Relaxed structures from a DFT study of the gas-phase abstraction Ru(chd)(CO)3 + CH3 → Ru(cyclo[CH2CHCHCHCHCH])(CO)3 + CH4; chd: 1,3-cyclohexadiene

They can include metastable forms and fragments. Learned potentials proposed many of the starting structures.

A free molecule (9 C, 8 H, 3 O and 1 Ru atoms, singlet), relaxed in ωB97X-D3(BJ):
21
pbc="F F F"
Ru 0.776 0.603 -0.621
C 0.766 0.023 1.472
H 1.642 0.176 2.108
C -0.192 1.049 1.271
H -0.089 2.028 1.746
C -1.2 0.74 0.287
H -1.857 1.57 0.004
C -1.874 -0.625 0.322
H -2.634 -0.638 1.124
H -2.421 -0.779 -0.621
C -0.834 -1.739 0.537
H -0.849 -2.454 -0.299
H -1.064 -2.322 1.446
C 0.566 -1.149 0.656
H 1.375 -1.887 0.679
C 0.771 2.418 -1.271
O 0.728 3.498 -1.644
C 2.675 0.385 -0.874
O 3.797 0.22 -1.004
C 0.167 -0.276 -2.21
O -0.25 -0.841 -3.11

A free molecule (9 C, 7 H, 3 O and 1 Ru atoms, doublet), relaxed in ωB97X-D3(BJ):
20
pbc="F F F"
Ru -0.646 -0.23 0.887
C 0.561 -1.458 -0.537
H 0.579 -2.547 -0.469
C 1.398 -0.667 0.282
H 2.037 -1.127 1.039
C 1.204 0.75 0.189
H 1.769 1.369 0.893
C 0.984 1.366 -1.188
H 0.497 2.35 -1.082
H 1.953 1.563 -1.689
C 0.127 0.47 -2.039
H -0.354 0.881 -2.931
C -0.117 -0.818 -1.67
H -0.794 -1.438 -2.266
C -1.671 1.4 0.868
O -2.223 2.401 0.916
C -2.101 -1.476 1.052
O -2.96 -2.226 1.133
C -0.23 -0.279 2.744
O -0.013 -0.284 3.868

The reactants' complex (10 C, 11 H, 3 O and 1 Ru atoms, doublet), relaxed in ωB97X-D3(BJ):
25
pbc="F F F"
Ru 1.115 0.383 -0.099
C 0.915 0.304 2.063
H 1.688 0.707 2.721
C -0.11 1.128 1.533
H -0.162 2.195 1.764
C -0.956 0.478 0.562
H -1.649 1.131 0.022
C -1.49 -0.917 0.857
H -2.343 -0.845 1.555
H -1.89 -1.348 -0.074
C -0.38 -1.81 1.439
H -0.225 -2.699 0.808
H -0.662 -2.187 2.438
C 0.931 -1.04 1.54
H 1.8 -1.647 1.816
C 0.995 1.976 -1.177
O 0.881 2.922 -1.808
C 3.043 0.363 -0.115
O 4.185 0.32 -0.098
C 0.797 -0.913 -1.471
O 0.556 -1.726 -2.237
C -1.761 0.807 -3.01
H -2.035 1.826 -2.731
H -2.267 -0.044 -2.549
H -0.975 0.636 -3.748
